Relaxed structures from a DFT study of the (40-41)[1-210] symmetric tilt grain boundary in hcp Ru

They can include metastable forms and reference structures, such as a clean host or a free molecule. Learned potentials proposed many of the starting structures, and made any amorphous part.

One form of the boundary (Ru96), relaxed in r2SCAN:
96
Lattice="2.7041 0 0 -1.352 17.2094 0 0 0 28.2844" pbc="T T T"
Ru 1.352 0.228 0.095
Ru 0 13.189 0.483
Ru 0 2.457 0.688
Ru 1.352 15.41 1.018
Ru 0 8.961 1.097
Ru 1.352 11.182 1.578
Ru 0 4.736 2.005
Ru 1.352 6.947 2.232
Ru 0 0.557 2.442
Ru 1.352 13.448 2.757
Ru 1.352 2.759 3.113
Ru 1.352 9.302 3.307
Ru 0 15.696 3.3
Ru 0 11.393 4.007
Ru 1.352 5.102 4.367
Ru 0 7.443 4.456
Ru 1.352 0.813 4.814
Ru 0 13.737 4.96
Ru 0 3.035 5.583
Ru 1.352 15.889 5.573
Ru 1.352 9.681 5.819
Ru 1.352 7.091 6.524
Ru 1.352 13.765 7.044
Ru 0 11.525 7.078
Ru 0 0.734 7.16
Ru 0 5.039 7.594
Ru 0 15.781 7.889
Ru 1.352 2.785 8.073
Ru 0 9.044 8.069
Ru 1.352 6.941 8.941
Ru 0 13.352 9.196
Ru 1.352 11.102 9.333
Ru 1.352 0.459 9.559
Ru 1.352 4.627 9.956
Ru 1.352 15.429 10.162
Ru 0 2.449 10.502
Ru 1.352 8.888 10.625
Ru 0 6.642 11.127
Ru 1.352 13.09 11.431
Ru 0 10.874 11.757
Ru 0 0.107 11.896
Ru 0 4.331 12.326
Ru 0 15.094 12.482
Ru 1.352 2.118 12.842
Ru 0 8.57 12.929
Ru 1.352 6.344 13.419
Ru 0 12.775 13.725
Ru 1.352 10.571 14.07
Ru 0 16.981 14.237
Ru 1.352 4.02 14.625
Ru 1.352 14.752 14.83
Ru 0 1.799 15.161
Ru 1.352 8.248 15.239
Ru 0 6.027 15.72
Ru 1.352 12.473 16.147
Ru 0 10.262 16.374
Ru 1.352 16.652 16.585
Ru 0 3.761 16.899
Ru 0 14.45 17.255
Ru 1.352 1.514 17.442
Ru 0 7.907 17.449
Ru 1.352 5.816 18.149
Ru 0 12.107 18.51
Ru 1.352 9.767 18.598
Ru 0 16.396 18.956
Ru 1.352 3.472 19.102
Ru 0 1.32 19.715
Ru 1.352 14.175 19.725
Ru 0 7.528 19.961
Ru 0 10.119 20.666
Ru 0 3.444 21.186
Ru 1.352 5.685 21.22
Ru 1.352 16.476 21.302
Ru 1.352 12.171 21.736
Ru 1.352 1.428 22.032
Ru 1.352 8.166 22.211
Ru 0 14.424 22.215
Ru 0 10.269 23.083
Ru 1.352 3.857 23.338
Ru 0 6.107 23.475
Ru 0 16.751 23.701
Ru 0 12.582 24.098
Ru 0 1.78 24.304
Ru 1.352 14.76 24.644
Ru 0 8.321 24.767
Ru 1.352 10.567 25.269
Ru 0 4.119 25.573
Ru 1.352 6.336 25.899
Ru 1.352 17.102 26.038
Ru 1.352 12.879 26.469
Ru 1.352 2.116 26.624
Ru 0 15.092 26.985
Ru 1.352 8.64 27.071
Ru 0 10.866 27.561
Ru 1.352 4.434 27.868
Ru 0 6.638 28.212

One form of the boundary (Ru98), relaxed in r2SCAN:
98
Lattice="2.7041 0 0 -1.352 17.2094 0 0 0 28.9158" pbc="T T T"
Ru 0 1.94 0.103
Ru 0 12.736 0.189
Ru 1.352 14.953 0.653
Ru 0 8.521 0.764
Ru 0 4.289 1.286
Ru 1.352 10.733 1.279
Ru 1.352 6.531 1.789
Ru 0 0.064 1.96
Ru 1.352 2.262 2.428
Ru 1.352 13.074 2.504
Ru 0 15.301 3.002
Ru 1.352 8.809 3.127
Ru 1.352 4.582 3.458
Ru 0 11.044 3.614
Ru 0 6.705 4.24
Ru 1.352 0.459 4.332
Ru 0 2.704 4.768
Ru 0 13.334 4.796
Ru 1.352 15.666 5.294
Ru 0 9.202 5.393
Ru 1.352 4.728 5.869
Ru 1.352 11.332 6.059
Ru 1.352 7.267 6.387
Ru 0 0.955 6.815
Ru 1.352 13.777 6.992
Ru 0 15.996 7.583
Ru 0 5.48 7.881
Ru 1.352 3.101 8.001
Ru 0 9.703 8.019
Ru 1.352 7.517 8.868
Ru 0 13.856 9.088
Ru 1.352 0.805 9.246
Ru 1.352 11.596 9.226
Ru 1.352 15.901 9.945
Ru 1.352 5.061 10.045
Ru 0 2.844 10.346
Ru 1.352 9.353 10.555
Ru 0 7.12 11.091
Ru 1.352 13.558 11.265
Ru 0 11.336 11.581
Ru 0 0.588 11.697
Ru 0 4.77 12.33
Ru 0 15.591 12.256
Ru 1.352 2.568 12.783
Ru 0 9.013 12.88
Ru 1.352 6.783 13.408
Ru 0 13.239 13.486
Ru 1.352 11.005 13.941
Ru 1.352 0.265 14.055
Ru 1.352 4.474 14.647
Ru 1.352 15.269 14.561
Ru 0 2.257 15.111
Ru 1.352 8.688 15.222
Ru 0 6.477 15.737
Ru 1.352 12.921 15.744
Ru 0 10.678 16.246
Ru 1.352 17.146 16.418
Ru 0 14.948 16.886
Ru 0 4.136 16.962
Ru 1.352 1.909 17.46
Ru 0 8.401 17.585
Ru 0 12.628 17.916
Ru 1.352 6.166 18.072
Ru 1.352 10.505 18.698
Ru 0 16.751 18.789
Ru 1.352 14.505 19.225
Ru 1.352 3.875 19.254
Ru 0 1.543 19.751
Ru 1.352 8.008 19.851
Ru 0 12.481 20.327
Ru 0 5.877 20.517
Ru 0 9.943 20.845
Ru 1.352 16.254 21.273
Ru 0 3.433 21.45
Ru 1.352 1.213 22.041
Ru 1.352 11.73 22.338
Ru 1.352 7.507 22.476
Ru 0 14.108 22.459
Ru 0 9.693 23.326
Ru 1.352 3.353 23.545
Ru 0 5.614 23.684
Ru 0 16.404 23.704
Ru 0 1.309 24.402
Ru 0 12.148 24.502
Ru 1.352 14.366 24.804
Ru 0 7.856 25.013
Ru 1.352 10.09 25.549
Ru 0 3.651 25.723
Ru 1.352 5.873 26.039
Ru 1.352 16.621 26.155
Ru 1.352 1.619 26.714
Ru 1.352 12.439 26.788
Ru 0 14.642 27.241
Ru 1.352 8.196 27.338
Ru 1.352 3.971 27.944
Ru 0 10.426 27.866
Ru 0 6.205 28.399
Ru 0 16.944 28.513

One form of the boundary (Ru98), relaxed in r2SCAN:
98
Lattice="2.7041 0 0 -1.352 17.2094 0 0 0 28.8814" pbc="T T T"
Ru 2.028 1.89 0.528
Ru -0.676 12.663 0.488
Ru 2.028 8.422 1.031
Ru 0.676 14.895 0.989
Ru 0.676 10.645 1.553
Ru 2.028 4.218 1.72
Ru 0.676 6.445 2.111
Ru 2.028 0.011 2.358
Ru 0.676 12.969 2.772
Ru 0.676 2.212 2.895
Ru -0.676 15.189 3.3
Ru 0.676 8.779 3.381
Ru -0.676 10.963 3.86
Ru 0.676 4.531 3.997
Ru 2.028 6.805 4.4
Ru 0.676 0.278 4.677
Ru -0.676 13.229 4.976
Ru 2.028 2.481 5.284
Ru 0.676 15.386 5.625
Ru -0.676 9.224 5.777
Ru 2.028 4.969 6.194
Ru 0.676 11.486 6.503
Ru 0.676 7.198 6.687
Ru 0.676 1.045 7.232
Ru -0.676 13.86 7.333
Ru 0.676 16.072 8.072
Ru 0.676 9.39 8.179
Ru 0.676 5.246 8.298
Ru 2.028 3.007 8.363
Ru -0.676 11.574 8.807
Ru 2.028 7.35 9.047
Ru 0.676 13.815 9.485
Ru 2.028 0.836 9.728
Ru -0.676 15.894 10.332
Ru 2.028 5.127 10.473
Ru 0.676 2.867 10.722
Ru -0.676 9.424 10.666
Ru 0.676 7.217 11.35
Ru -0.676 13.63 11.664
Ru 0.676 11.398 11.832
Ru 0.676 0.607 12.086
Ru 0.676 4.839 12.671
Ru 0.676 15.633 12.673
Ru 2.028 2.619 13.119
Ru 0.676 9.1 13.102
Ru 2.028 6.893 13.668
Ru 0.676 13.31 13.892
Ru -0.676 11.088 14.18
Ru 2.028 0.316 14.434
Ru 2.028 4.546 14.929
Ru -0.676 15.319 14.969
Ru 0.676 2.314 15.43
Ru -0.676 8.787 15.472
Ru 0.676 6.565 15.994
Ru -0.676 12.992 16.161
Ru 0.676 10.764 16.552
Ru -0.676 17.198 16.799
Ru 0.676 4.24 17.213
Ru 0.676 14.998 17.336
Ru 2.028 2.02 17.741
Ru 0.676 8.431 17.822
Ru 2.028 6.247 18.3
Ru 0.676 12.678 18.438
Ru -0.676 10.405 18.84
Ru 0.676 16.932 19.118
Ru 2.028 3.98 19.416
Ru -0.676 14.728 19.725
Ru 0.676 1.823 20.065
Ru 2.028 7.985 20.217
Ru -0.676 12.24 20.635
Ru 0.676 5.723 20.944
Ru 0.676 10.012 21.128
Ru 0.676 16.164 21.672
Ru 2.028 3.35 21.774
Ru 0.676 1.138 22.513
Ru 0.676 7.819 22.62
Ru 0.676 11.963 22.738
Ru -0.676 14.202 22.804
Ru 2.028 5.635 23.247
Ru -0.676 9.859 23.488
Ru 0.676 3.395 23.926
Ru -0.676 16.373 24.168
Ru 2.028 1.315 24.773
Ru -0.676 12.082 24.914
Ru 2.028 7.785 25.106
Ru 0.676 14.343 25.163
Ru 0.676 9.992 25.79
Ru 2.028 3.58 26.105
Ru 0.676 5.812 26.272
Ru 0.676 16.602 26.527
Ru 0.676 1.577 27.114
Ru 0.676 12.371 27.112
Ru 0.676 8.109 27.542
Ru -0.676 14.59 27.56
Ru -0.676 10.316 28.108
Ru 0.676 3.899 28.332
Ru 2.028 6.122 28.62
Ru -0.676 16.893 28.875

One form of the boundary (Ru190), relaxed in r2SCAN:
190
Lattice="5.4082 0 0 -1.352 17.2094 0 0 0 28.1041" pbc="T T T"
Ru 2.03 2.024 0.234
Ru 4.731 2.025 0.233
Ru -0.669 12.797 0.439
Ru 2.022 12.798 0.439
Ru 0.676 15.002 0.834
Ru 3.381 15.002 0.827
Ru 2.03 8.564 0.946
Ru 4.731 8.562 0.945
Ru 2.026 4.348 1.427
Ru 4.734 4.346 1.428
Ru 0.676 10.792 1.507
Ru 3.381 10.795 1.505
Ru 0.676 6.556 1.914
Ru 3.38 6.554 1.936
Ru 2.03 0.1 2.025
Ru 4.73 0.099 2.024
Ru 0.676 2.332 2.514
Ru 3.38 2.344 2.541
Ru 0.677 13.102 2.756
Ru 3.38 13.102 2.755
Ru -0.677 15.301 3.143
Ru 2.03 15.304 3.145
Ru 0.676 8.9 3.275
Ru 3.38 8.898 3.274
Ru 0.676 4.657 3.714
Ru 3.38 4.662 3.786
Ru -0.679 11.127 3.86
Ru 2.031 11.129 3.86
Ru 2.02 6.877 4.227
Ru 4.741 6.875 4.227
Ru 0.676 0.428 4.318
Ru 3.381 0.429 4.33
Ru 2.021 2.655 4.815
Ru 4.74 2.653 4.814
Ru -0.676 13.406 5.186
Ru 2.028 13.407 5.189
Ru 0.677 15.623 5.44
Ru 3.38 15.612 5.448
Ru -0.675 9.225 5.614
Ru 2.027 9.225 5.614
Ru 1.976 4.898 6.037
Ru 4.784 4.899 6.036
Ru 0.676 11.418 6.283
Ru 3.38 11.392 6.287
Ru 2.014 0.799 6.527
Ru 4.747 0.803 6.528
Ru 3.38 7.124 6.466
Ru 0.676 7.185 6.504
Ru 3.38 2.847 7.254
Ru 0.675 2.879 7.41
Ru 3.38 13.76 7.544
Ru 0.676 13.734 7.556
Ru -0.679 16.105 7.642
Ru 2.032 16.121 7.638
Ru 0.675 9.447 7.969
Ru 3.38 9.46 7.977
Ru 3.379 5.217 8.124
Ru 1.986 7.316 8.695
Ru 4.774 7.316 8.695
Ru -0.674 11.662 8.745
Ru 2.025 11.661 8.747
Ru 2.031 1.02 9.035
Ru 4.729 1.015 9.035
Ru 0.679 15.641 9.691
Ru 3.378 15.632 9.691
Ru 1.921 5.082 9.997
Ru 4.84 5.081 9.997
Ru 3.38 2.896 10.215
Ru 0.676 2.859 10.268
Ru -0.689 9.311 10.304
Ru 2.04 9.311 10.303
Ru -0.677 13.595 10.761
Ru 2.029 13.591 10.759
Ru 0.676 7.105 10.973
Ru 3.38 7.096 10.962
Ru 0.675 11.325 11.23
Ru 3.38 11.35 11.237
Ru 0.677 0.378 11.257
Ru 3.379 0.398 11.257
Ru 0.678 15.479 12.103
Ru 3.377 15.482 12.107
Ru 0.675 4.704 12.247
Ru 3.38 4.72 12.168
Ru 2.038 2.466 12.488
Ru 4.722 2.465 12.488
Ru 0.676 8.999 12.678
Ru 3.38 8.999 12.665
Ru 0.676 13.167 13.121
Ru 3.38 13.172 13.132
Ru 2.038 6.757 13.241
Ru 4.721 6.756 13.241
Ru -0.676 10.984 13.639
Ru 2.027 10.985 13.639
Ru 2.028 0.22 13.775
Ru 4.732 0.22 13.779
Ru -0.675 15.184 14.285
Ru 2.026 15.185 14.286
Ru 2.034 4.412 14.491
Ru 4.725 4.413 14.491
Ru 0.675 2.207 14.879
Ru 3.38 2.208 14.886
Ru -0.675 8.647 14.997
Ru 2.026 8.646 14.998
Ru -0.678 12.864 15.48
Ru 2.03 12.861 15.479
Ru 0.676 6.415 15.557
Ru 3.38 6.418 15.559
Ru 0.676 10.656 15.988
Ru 3.38 10.654 15.966
Ru -0.674 17.11 16.076
Ru 2.026 17.11 16.077
Ru 0.676 14.865 16.593
Ru 3.38 14.877 16.566
Ru 0.676 4.108 16.807
Ru 3.379 4.108 16.808
Ru 2.027 1.906 17.197
Ru 4.733 1.909 17.195
Ru 0.676 8.312 17.326
Ru 3.38 8.309 17.327
Ru 0.676 12.547 17.838
Ru 3.38 12.553 17.766
Ru 2.025 6.081 17.912
Ru 4.735 6.082 17.912
Ru -0.685 10.334 18.279
Ru 2.036 10.332 18.279
Ru 0.675 16.78 18.382
Ru 3.38 16.781 18.37
Ru -0.684 14.557 18.866
Ru 2.035 14.554 18.867
Ru 2.028 3.803 19.241
Ru 4.732 3.803 19.238
Ru 0.676 1.597 19.5
Ru 3.379 1.586 19.492
Ru 2.029 7.984 19.666
Ru 4.731 7.984 19.666
Ru -0.728 12.31 20.088
Ru 2.08 12.311 20.089
Ru 0.676 5.817 20.339
Ru 3.38 5.791 20.335
Ru 0.676 10.085 20.519
Ru 3.38 10.025 20.556
Ru -0.691 16.406 20.58
Ru 2.042 16.411 20.579
Ru 0.676 14.362 21.306
Ru 3.381 14.33 21.462
Ru 0.676 3.449 21.596
Ru 3.38 3.475 21.608
Ru 2.024 1.089 21.69
Ru 4.735 1.105 21.694
Ru 0.676 7.749 22.029
Ru 3.381 7.762 22.021
Ru 0.677 11.992 22.176
Ru -0.717 9.894 22.747
Ru 2.07 9.894 22.747
Ru 2.031 5.549 22.799
Ru 4.73 5.547 22.797
Ru -0.673 16.194 23.087
Ru 2.025 16.189 23.087
Ru 0.679 1.577 23.743
Ru 3.378 1.569 23.743
Ru -0.784 12.128 24.049
Ru 2.136 12.128 24.049
Ru 0.676 14.313 24.267
Ru 3.38 14.35 24.32
Ru 2.016 7.898 24.356
Ru 4.745 7.899 24.356
Ru 2.027 3.618 24.811
Ru 4.734 3.614 24.813
Ru 0.676 10.114 25.014
Ru 3.38 10.104 25.025
Ru 0.676 5.859 25.289
Ru 3.381 5.884 25.282
Ru 0.677 16.812 25.309
Ru 3.379 16.832 25.309
Ru 0.679 1.727 26.159
Ru 3.378 1.731 26.155
Ru 0.676 12.49 26.22
Ru 3.381 12.505 26.299
Ru -0.666 14.744 26.54
Ru 2.018 14.743 26.54
Ru 0.677 8.211 26.717
Ru 3.38 8.21 26.73
Ru 0.676 4.038 27.184
Ru 3.381 4.042 27.173
Ru -0.665 10.453 27.293
Ru 2.018 10.453 27.293
Ru 2.029 6.224 27.691
Ru 4.732 6.225 27.691
Ru -0.675 16.989 27.831
Ru 2.029 16.99 27.827

The cleaved cell (Ru98, net moment 2.9 μB), relaxed in r2SCAN:
98
Lattice="2.7041 0 0 -1.352 17.2094 0 0 0 41.8814" pbc="T T F"
Ru -0.676 14.266 6.705
Ru 0.676 1.24 7.165
Ru 0.676 16.202 7.556
Ru 0.676 5.463 7.71
Ru 2.028 3.244 8.113
Ru 0.676 9.69 8.299
Ru 2.028 7.491 8.681
Ru 0.676 13.897 8.794
Ru -0.676 11.737 9.266
Ru 2.028 0.92 9.363
Ru 2.028 5.16 9.907
Ru -0.676 15.931 9.864
Ru 0.676 2.951 10.404
Ru -0.676 9.394 10.487
Ru 0.676 7.173 10.97
Ru -0.676 13.623 11.157
Ru 0.676 11.401 11.557
Ru 0.676 0.617 11.71
Ru 0.676 4.848 12.247
Ru 0.676 15.609 12.207
Ru 2.028 2.621 12.737
Ru 0.676 9.08 12.835
Ru 2.028 6.864 13.305
Ru 0.676 13.293 13.448
Ru -0.676 11.081 13.908
Ru 2.028 0.295 14.024
Ru 2.028 4.532 14.534
Ru -0.676 15.304 14.544
Ru 0.676 2.296 15.042
Ru -0.676 8.756 15.154
Ru 0.676 6.541 15.637
Ru -0.676 12.99 15.765
Ru 0.676 10.754 16.212
Ru -0.676 17.18 16.389
Ru 0.676 4.22 16.822
Ru 0.676 14.98 16.92
Ru 2.028 2 17.346
Ru 0.676 8.408 17.48
Ru 2.028 6.223 17.941
Ru 0.676 12.67 18.058
Ru -0.676 10.388 18.493
Ru 0.676 16.909 18.713
Ru 2.028 3.953 19.031
Ru -0.676 14.71 19.322
Ru 0.676 1.797 19.674
Ru 2.028 7.962 19.867
Ru -0.676 12.236 20.267
Ru 0.676 5.694 20.58
Ru 0.676 9.995 20.775
Ru 0.676 16.134 21.279
Ru 2.028 3.323 21.381
Ru 0.676 1.098 22.114
Ru 0.676 7.797 22.259
Ru 0.676 11.952 22.376
Ru -0.676 14.182 22.432
Ru 2.028 5.608 22.9
Ru -0.676 9.841 23.123
Ru 0.676 3.349 23.521
Ru -0.676 16.344 23.79
Ru 2.028 1.283 24.376
Ru -0.676 12.064 24.558
Ru 2.028 7.774 24.738
Ru 0.676 14.322 24.805
Ru 0.676 9.986 25.433
Ru 2.028 3.569 25.691
Ru 0.676 5.804 25.893
Ru 0.676 16.578 26.146
Ru 0.676 1.562 26.709
Ru 0.676 12.359 26.762
Ru 0.676 8.102 27.17
Ru -0.676 14.57 27.207
Ru -0.676 10.312 27.752
Ru 0.676 3.889 27.92
Ru 2.028 6.108 28.229
Ru -0.676 16.87 28.49
Ru 2.028 1.875 28.979
Ru -0.676 12.653 29.045
Ru 2.028 8.405 29.528
Ru 0.676 14.871 29.526
Ru 0.676 10.633 30.061
Ru 2.028 4.213 30.183
Ru 0.676 6.428 30.607
Ru 0.676 17.196 30.839
Ru 0.676 2.213 31.309
Ru 0.676 12.966 31.377
Ru 0.676 8.738 31.885
Ru -0.676 15.184 31.885
Ru -0.676 10.962 32.408
Ru 0.676 4.533 32.497
Ru 2.028 6.713 32.943
Ru 0.676 0.336 33.13
Ru 2.028 2.514 33.55
Ru -0.676 13.268 33.671
Ru 0.676 15.466 34.061
Ru -0.676 9.035 34.18
Ru 0.676 11.239 34.612
Ru 2.028 4.898 34.701
Ru 0.676 7.06 35.177

The cleaved cell (Ru98, net moment 1.1 μB), relaxed in r2SCAN:
98
Lattice="2.7041 0 0 -1.352 17.2094 0 0 0 41.8814" pbc="T T F"
Ru 0.676 1.246 6.608
Ru 0.676 16.287 7.113
Ru 0.676 5.461 7.157
Ru 2.028 3.251 7.572
Ru 0.676 9.689 7.756
Ru 2.028 7.485 8.122
Ru 0.676 13.92 8.295
Ru -0.676 11.749 8.712
Ru 2.028 0.914 8.83
Ru -0.676 15.938 9.324
Ru 2.028 5.18 9.356
Ru 0.676 2.95 9.861
Ru -0.676 9.399 9.934
Ru 0.676 7.178 10.419
Ru -0.676 13.627 10.55
Ru 0.676 11.405 11.008
Ru 0.676 0.621 11.167
Ru 0.676 4.851 11.696
Ru 0.676 15.611 11.666
Ru 2.028 2.624 12.191
Ru 0.676 9.082 12.284
Ru 2.028 6.867 12.755
Ru 0.676 13.294 12.898
Ru -0.676 11.085 13.349
Ru 2.028 0.298 13.485
Ru 2.028 4.534 13.984
Ru -0.676 15.304 13.989
Ru 0.676 2.299 14.499
Ru -0.676 8.759 14.602
Ru 0.676 6.544 15.085
Ru -0.676 12.996 15.208
Ru 0.676 10.759 15.658
Ru -0.676 17.185 15.842
Ru 0.676 4.225 16.275
Ru 0.676 14.985 16.373
Ru 2.028 2.004 16.801
Ru 0.676 8.412 16.925
Ru 2.028 6.226 17.389
Ru 0.676 12.678 17.502
Ru -0.676 10.393 17.935
Ru 0.676 16.914 18.165
Ru 2.028 3.954 18.484
Ru -0.676 14.718 18.773
Ru 0.676 1.803 19.135
Ru 2.028 7.967 19.312
Ru -0.676 12.237 19.708
Ru 0.676 5.699 20.028
Ru 0.676 9.999 20.216
Ru 0.676 16.148 20.735
Ru 2.028 3.333 20.842
Ru 0.676 1.115 21.579
Ru 0.676 7.803 21.704
Ru 0.676 11.958 21.813
Ru -0.676 14.191 21.877
Ru 2.028 5.616 22.337
Ru -0.676 9.845 22.566
Ru 0.676 3.366 22.987
Ru -0.676 16.357 23.239
Ru 2.028 1.297 23.842
Ru -0.676 12.068 23.991
Ru 2.028 7.771 24.186
Ru 0.676 14.332 24.244
Ru 0.676 9.981 24.872
Ru 2.028 3.577 25.166
Ru 0.676 5.806 25.364
Ru 0.676 16.591 25.603
Ru 0.676 1.572 26.18
Ru 0.676 12.364 26.184
Ru 0.676 8.102 26.628
Ru -0.676 14.58 26.638
Ru -0.676 10.308 27.184
Ru 0.676 3.892 27.401
Ru 2.028 6.112 27.704
Ru -0.676 16.883 27.948
Ru -0.676 12.652 28.441
Ru 2.028 1.878 28.463
Ru 2.028 8.404 28.987
Ru 0.676 14.889 28.963
Ru 0.676 10.625 29.498
Ru 2.028 4.215 29.674
Ru 0.676 6.435 30.084
Ru 0.676 17.2 30.324
Ru 0.676 12.963 30.716
Ru 0.676 2.214 30.811
Ru -0.676 15.179 31.29
Ru 0.676 8.755 31.363
Ru -0.676 10.97 31.803
Ru 0.676 4.538 31.996
Ru 2.028 6.738 32.431
Ru 0.676 0.262 32.627
Ru -0.676 13.243 32.935
Ru 2.028 2.485 33.037
Ru -0.676 9.161 33.658
Ru 0.676 15.315 33.693
Ru 2.028 4.934 34.187
Ru 0.676 11.449 34.189
Ru 0.676 7.13 34.613
Ru -0.676 13.563 35.274
